Relaxed crystal structures

Sr16PdTi7O32 (P4/mmm), relaxed in r2SCANh:
{"group": "P4/mmm", "cell": {"a": 7.757, "c": 12.56}, "sites": [["Pd", "1a", 0, 0, 0], ["Ti", "2f", 0, 0.5, 0], ["Ti", "1c", 0.5, 0.5, 0], ["Ti", "4k", 0.2501, 0.2501, 0.5], ["O", "4l", 0.2522, 0, 0], ["O", "4n", 0.2501, 0.5, 0], ["O", "2g", 0, 0, 0.1612], ["O", "4i", 0, 0.5, 0.1577], ["O", "2h", 0.5, 0.5, 0.1576], ["O", "4m", 0.2498, 0, 0.5], ["O", "4o", 0.25, 0.5, 0.5], ["O", "8r", 0.2499, 0.2499, 0.3424], ["Sr", "8r", 0.2496, 0.2496, 0.1452], ["Sr", "2g", 0, 0, 0.3553], ["Sr", "4i", 0, 0.5, 0.3545], ["Sr", "2h", 0.5, 0.5, 0.3544]]}

Sr16Ti6IrTaO32 (P4/mmm), relaxed in r2SCANh:
{"group": "P4/mmm", "cell": {"a": 7.799, "c": 12.575}, "sites": [["Ir", "1a", 0, 0, 0], ["Ti", "2f", 0, 0.5, 0], ["Ta", "1c", 0.5, 0.5, 0], ["Ti", "4k", 0.2503, 0.2503, 0.5], ["O", "4l", 0.2576, 0, 0], ["O", "4n", 0.25, 0.5, 0], ["O", "2g", 0, 0, 0.1664], ["O", "4i", 0, 0.5, 0.159], ["O", "2h", 0.5, 0.5, 0.1584], ["O", "4m", 0.2504, 0, 0.5], ["O", "4o", 0.2504, 0.5, 0.5], ["O", "8r", 0.2501, 0.2501, 0.3431], ["Sr", "8r", 0.2414, 0.2414, 0.1467], ["Sr", "2g", 0, 0, 0.3578], ["Sr", "4i", 0, 0.5, 0.3552], ["Sr", "2h", 0.5, 0.5, 0.3552]]}

Sr16Ti7IrO31F (P4mm), relaxed in r2SCANh:
{"group": "P4mm", "cell": {"a": 7.78, "c": 12.557}, "sites": [["Ir", "1a", 0, 0, -0.0029], ["Ti", "2c", 0.5, 0, 0], ["Ti", "1b", 0.5, 0.5, -0.0052], ["Ti", "4d", 0.2504, 0.2504, 0.5009], ["O", "4e", 0.2568, 0, 0.0016], ["O", "4f", 0.2519, 0.5, -0.0001], ["F", "1a", 0, 0, 0.1701], ["O", "1a", 0, 0, 0.8374], ["O", "2c", 0.5, 0, 0.1599], ["O", "2c", 0.5, 0, 0.8412], ["O", "1b", 0.5, 0.5, 0.1597], ["O", "1b", 0.5, 0.5, 0.8416], ["O", "4e", 0.2495, 0, 0.5014], ["O", "4f", 0.2502, 0.5, 0.4996], ["O", "4d", 0.2478, 0.2478, 0.3426], ["O", "4d", 0.2508, 0.2508, 0.6575], ["Sr", "4d", 0.2566, 0.2566, 0.1437], ["Sr", "4d", 0.2475, 0.2475, 0.8561], ["Sr", "1a", 0, 0, 0.3637], ["Sr", "1a", 0, 0, 0.6459], ["Sr", "2c", 0.5, 0, 0.3547], ["Sr", "2c", 0.5, 0, 0.6461], ["Sr", "1b", 0.5, 0.5, 0.3557], ["Sr", "1b", 0.5, 0.5, 0.6458]]}

Sr16Ti6IrTaO32 (P2/m), relaxed in r2SCANh:
{"group": "P2/m", "cell": {"a": 11.026, "b": 11.018, "c": 6.869, "beta": 113.64}, "sites": [["Ir", "1a", 0, 0, 0], ["Ta", "1b", 0, 0.5, 0], ["Ti", "1d", 0.5, 0, 0], ["Ti", "1e", 0.5, 0.5, 0], ["Ti", "4o", 0.2517, 0.2466, 0.0002], ["O", "4o", 0.1293, 0.1283, 0.0005], ["O", "4o", 0.3761, 0.1251, -0.0001], ["O", "4o", 0.1257, 0.3751, -0.0009], ["O", "4o", 0.3753, 0.3754, -0.0006], ["O", "2m", 0.0839, 0, 0.3319], ["O", "2m", 0.5777, 0, 0.3139], ["O", "2n", 0.0801, 0.5, 0.3167], ["O", "2n", 0.5784, 0.5, 0.3162], ["O", "4o", 0.3307, 0.2522, 0.3152], ["O", "4o", 0.8272, 0.2518, 0.3161], ["Sr", "2m", 0.3208, 0, 0.2922], ["Sr", "2m", 0.8241, 0, 0.2867], ["Sr", "2n", 0.3287, 0.5, 0.2913], ["Sr", "2n", 0.8168, 0.5, 0.292], ["Sr", "4o", 0.0734, 0.2408, 0.2929], ["Sr", "4o", 0.5725, 0.25, 0.2909]]}

Sr16AuTi6TaO32 (P4/mmm), relaxed in r2SCAN:
{"group": "P4/mmm", "cell": {"a": 7.799, "c": 12.811}, "sites": [["Au", "1a", 0, 0, 0], ["Ti", "2f", 0, 0.5, 0], ["Ta", "1c", 0.5, 0.5, 0], ["Ti", "4k", 0.2522, 0.2522, 0.5], ["O", "4l", 0.2563, 0, 0], ["O", "4n", 0.2489, 0.5, 0], ["O", "2g", 0, 0, 0.1897], ["O", "4i", 0, 0.5, 0.1572], ["O", "2h", 0.5, 0.5, 0.1567], ["O", "4m", 0.2537, 0, 0.5], ["O", "4o", 0.2512, 0.5, 0.5], ["O", "8r", 0.2539, 0.2539, 0.3447], ["Sr", "8r", 0.2399, 0.2399, 0.1513], ["Sr", "2g", 0, 0, 0.3665], ["Sr", "4i", 0, 0.5, 0.3563], ["Sr", "2h", 0.5, 0.5, 0.3549]]}

Sr15LaTi7IrO32 (Pm), relaxed in r2SCANh:
{"group": "Pm", "cell": {"a": 10.978, "b": 10.98, "c": 6.859, "beta": 113.58}, "sites": [["Ir", "1a", 0.0008, 0, 0.0017], ["Ti", "1b", 0.9963, 0.5, 0.9897], ["Ti", "1a", 0.5008, 0, 0.001], ["Ti", "1b", 0.5019, 0.5, 1.0028], ["Ti", "2c", 0.2475, 0.2483, 0.9925], ["Ti", "2c", 0.7514, 0.2483, 0.0008], ["O", "2c", 0.1299, 0.1293, 0.0042], ["O", "2c", 0.8719, 0.1289, 0.0007], ["O", "2c", 0.3763, 0.1262, 0.0035], ["O", "2c", 0.6244, 0.1254, 0.0004], ["O", "2c", 0.126, 0.3774, -0.0028], ["O", "2c", 0.8761, 0.3766, 0.0022], ["O", "2c", 0.3732, 0.3775, -0.0047], ["O", "2c", 0.6232, 0.3764, -0.0015], ["O", "1a", 0.0846, 0, 0.3323], ["O", "1a", 0.9167, 0, 0.6693], ["O", "1a", 0.5779, 0, 0.3156], ["O", "1a", 0.4208, 0, 0.6859], ["O", "1b", 0.0902, 0.5, 0.3163], ["O", "1b", 0.9202, 0.5, 0.6827], ["O", "1b", 0.5708, 0.5, 0.3128], ["O", "1b", 0.4173, 0.5, 0.6672], ["O", "2c", 0.3316, 0.2635, 0.3179], ["O", "2c", 0.67, 0.2528, 0.6845], ["O", "2c", 0.8264, 0.2541, 0.316], ["O", "2c", 0.1721, 0.251, 0.6833], ["Sr", "1a", 0.3199, 0, 0.2909], ["Sr", "1a", 0.6807, 0, 0.7095], ["Sr", "1a", 0.8257, 0, 0.2886], ["Sr", "1a", 0.175, 0, 0.7111], ["La", "1b", 0.3184, 0.5, 0.2863], ["Sr", "1b", 0.6763, 0.5, 0.7099], ["Sr", "1b", 0.824, 0.5, 0.2887], ["Sr", "1b", 0.1777, 0.5, 0.7061], ["Sr", "2c", 0.073, 0.2477, 0.2888], ["Sr", "2c", 0.9255, 0.2452, 0.7083], ["Sr", "2c", 0.5724, 0.249, 0.2903], ["Sr", "2c", 0.4292, 0.2499, 0.7102]]}

Sr16Ti6IrTaO32 (P-1), relaxed in r2SCANh:
{"group": "P-1", "cell": {"a": 7.796, "b": 15.598, "c": 6.869, "alpha": 106.49, "beta": 106.48, "gamma": 90}, "sites": [["Ir", "1a", 0, 0, 0], ["Ti", "1d", 0.5, 0, 0], ["Ti", "1c", 0, 0.5, 0], ["Ta", "1e", 0.5, 0.5, 0], ["Ti", "2i", -0.0002, 0.2477, 0.0005], ["Ti", "2i", 0.5003, 0.2461, 0.0005], ["O", "2i", 0.2576, 0.0001, 0.0005], ["O", "2i", 0.2495, 0.5001, 0.0013], ["O", "2i", 0.2508, 0.2509, 0.0016], ["O", "2i", 0.7498, 0.251, 0.0012], ["O", "2i", -0.0001, 0.1286, 0.0008], ["O", "2i", 0.5002, 0.1256, -0.0003], ["O", "2i", 0.0004, 0.3759, 0.0014], ["O", "2i", 0.5004, 0.3752, 0.0024], ["O", "2i", 0.0836, 0.042, 0.3317], ["O", "2i", 0.5793, 0.0403, 0.3179], ["O", "2i", 0.0775, 0.5396, 0.3134], ["O", "2i", 0.5802, 0.5404, 0.3168], ["O", "2i", 0.0792, 0.2921, 0.3181], ["O", "2i", 0.0793, 0.7868, 0.3157], ["O", "2i", 0.579, 0.2898, 0.3149], ["O", "2i", 0.5777, 0.7874, 0.3124], ["Sr", "2i", 0.3199, 0.1576, 0.292], ["Sr", "2i", 0.8255, 0.1572, 0.2893], ["Sr", "2i", 0.3192, 0.9147, 0.2903], ["Sr", "2i", 0.8254, 0.9143, 0.2876], ["Sr", "2i", 0.3175, 0.4068, 0.2917], ["Sr", "2i", 0.8286, 0.4073, 0.2938], ["Sr", "2i", 0.3184, 0.6667, 0.2935], ["Sr", "2i", 0.8278, 0.6664, 0.2912]]}

Sr16Ti6IrNbO32 (P-1), relaxed in r2SCANh:
{"group": "P-1", "cell": {"a": 7.796, "b": 15.595, "c": 6.869, "alpha": 106.49, "beta": 106.48, "gamma": 90}, "sites": [["Ir", "1a", 0, 0, 0], ["Ti", "1d", 0.5, 0, 0], ["Ti", "1c", 0, 0.5, 0], ["Nb", "1e", 0.5, 0.5, 0], ["Ti", "2i", -0.0002, 0.2478, 0.0005], ["Ti", "2i", 0.5003, 0.2461, 0.0004], ["O", "2i", 0.2576, 0.0001, 0.0005], ["O", "2i", 0.2494, 0.5001, 0.0014], ["O", "2i", 0.2509, 0.251, 0.0015], ["O", "2i", 0.7498, 0.2511, 0.0013], ["O", "2i", -0.0001, 0.1286, 0.0007], ["O", "2i", 0.5002, 0.1257, -0.0002], ["O", "2i", 0.0004, 0.3759, 0.0014], ["O", "2i", 0.5004, 0.3753, 0.0021], ["O", "2i", 0.0836, 0.042, 0.3318], ["O", "2i", 0.5793, 0.0403, 0.3179], ["O", "2i", 0.0773, 0.5396, 0.3135], ["O", "2i", 0.5801, 0.5403, 0.3168], ["O", "2i", 0.0793, 0.2921, 0.3181], ["O", "2i", 0.0793, 0.7867, 0.3156], ["O", "2i", 0.579, 0.2901, 0.3149], ["O", "2i", 0.5776, 0.7873, 0.3123], ["Sr", "2i", 0.3198, 0.1577, 0.292], ["Sr", "2i", 0.8256, 0.1573, 0.2895], ["Sr", "2i", 0.3191, 0.9147, 0.2903], ["Sr", "2i", 0.8253, 0.9142, 0.2875], ["Sr", "2i", 0.3177, 0.4069, 0.291], ["Sr", "2i", 0.8284, 0.4075, 0.2935], ["Sr", "2i", 0.3185, 0.6664, 0.2932], ["Sr", "2i", 0.8276, 0.6661, 0.2911]]}

Sr16Ti6IrNbO32 (P1), relaxed in r2SCANh:
{"group": "P1", "cell": {"a": 7.794, "b": 15.584, "c": 6.869, "alpha": 106.48, "beta": 106.48, "gamma": 90}, "sites": [["Ir", "1a", 0.0002, -0.0009, 0.0007], ["Nb", "1a", 0.0002, 0.2502, 0.0009], ["Ti", "1a", -0.0001, 0.5039, 0.0001], ["Ti", "1a", -0.0001, 0.7518, -0.0004], ["Ti", "1a", 0.4997, -0.0014, 0], ["Ti", "1a", 0.5001, 0.2493, 0.0006], ["Ti", "1a", 0.5003, 0.5016, 0.0001], ["Ti", "1a", 0.4999, 0.7509, -0.0004], ["O", "1a", 0.2576, -0.0009, 0.0005], ["O", "1a", 0.7427, -0.0006, 0.0011], ["O", "1a", 0.2509, 0.2512, -0.0018], ["O", "1a", 0.7497, 0.2517, 0.0041], ["O", "1a", 0.2497, 0.5001, -0.0009], ["O", "1a", 0.7501, 0.5002, 0.0001], ["O", "1a", 0.2501, 0.7483, -0.0016], ["O", "1a", 0.7495, 0.7486, 0], ["O", "1a", 0.0003, 0.127, 0.0018], ["O", "1a", -0.0001, 0.3757, -0.0005], ["O", "1a", -0.0002, 0.6243, -0.0005], ["O", "1a", 0.0001, 0.871, -0.0004], ["O", "1a", 0.5004, 0.1263, 0.0015], ["O", "1a", 0.4999, 0.3754, -0.0004], ["O", "1a", 0.5, 0.6241, -0.0004], ["O", "1a", 0.4998, 0.8739, 0.0001], ["O", "1a", 0.084, 0.0415, 0.3321], ["O", "1a", 0.9164, 0.9575, 0.6691], ["O", "1a", 0.5792, 0.0409, 0.3197], ["O", "1a", 0.421, 0.9607, 0.6819], ["O", "1a", 0.0818, 0.2923, 0.3185], ["O", "1a", 0.9181, 0.2122, 0.6832], ["O", "1a", 0.5765, 0.2903, 0.314], ["O", "1a", 0.4245, 0.2114, 0.6878], ["O", "1a", 0.0786, 0.5384, 0.3135], ["O", "1a", 0.9209, 0.4602, 0.6853], ["O", "1a", 0.5785, 0.5387, 0.3151], ["O", "1a", 0.4215, 0.4601, 0.684], ["O", "1a", 0.0798, 0.7866, 0.3153], ["O", "1a", 0.9204, 0.7079, 0.6834], ["O", "1a", 0.5773, 0.7881, 0.3138], ["O", "1a", 0.4218, 0.7099, 0.6851], ["Sr", "1a", 0.3264, 0.1559, 0.2956], ["Sr", "1a", 0.8202, 0.1554, 0.292], ["Sr", "1a", 0.1795, 0.0824, 0.7098], ["Sr", "1a", 0.6751, 0.0821, 0.7087], ["Sr", "1a", 0.3274, 0.4155, 0.2917], ["Sr", "1a", 0.8187, 0.4154, 0.293], ["Sr", "1a", 0.1821, 0.3425, 0.7098], ["Sr", "1a", 0.6721, 0.3414, 0.7067], ["Sr", "1a", 0.323, 0.6636, 0.2908], ["Sr", "1a", 0.8224, 0.6631, 0.2905], ["Sr", "1a", 0.1776, 0.5907, 0.7092], ["Sr", "1a", 0.6774, 0.5913, 0.7107], ["Sr", "1a", 0.3194, 0.9115, 0.2882], ["Sr", "1a", 0.8246, 0.9118, 0.2878], ["Sr", "1a", 0.1745, 0.8397, 0.7093], ["Sr", "1a", 0.6801, 0.8402, 0.7089]]}
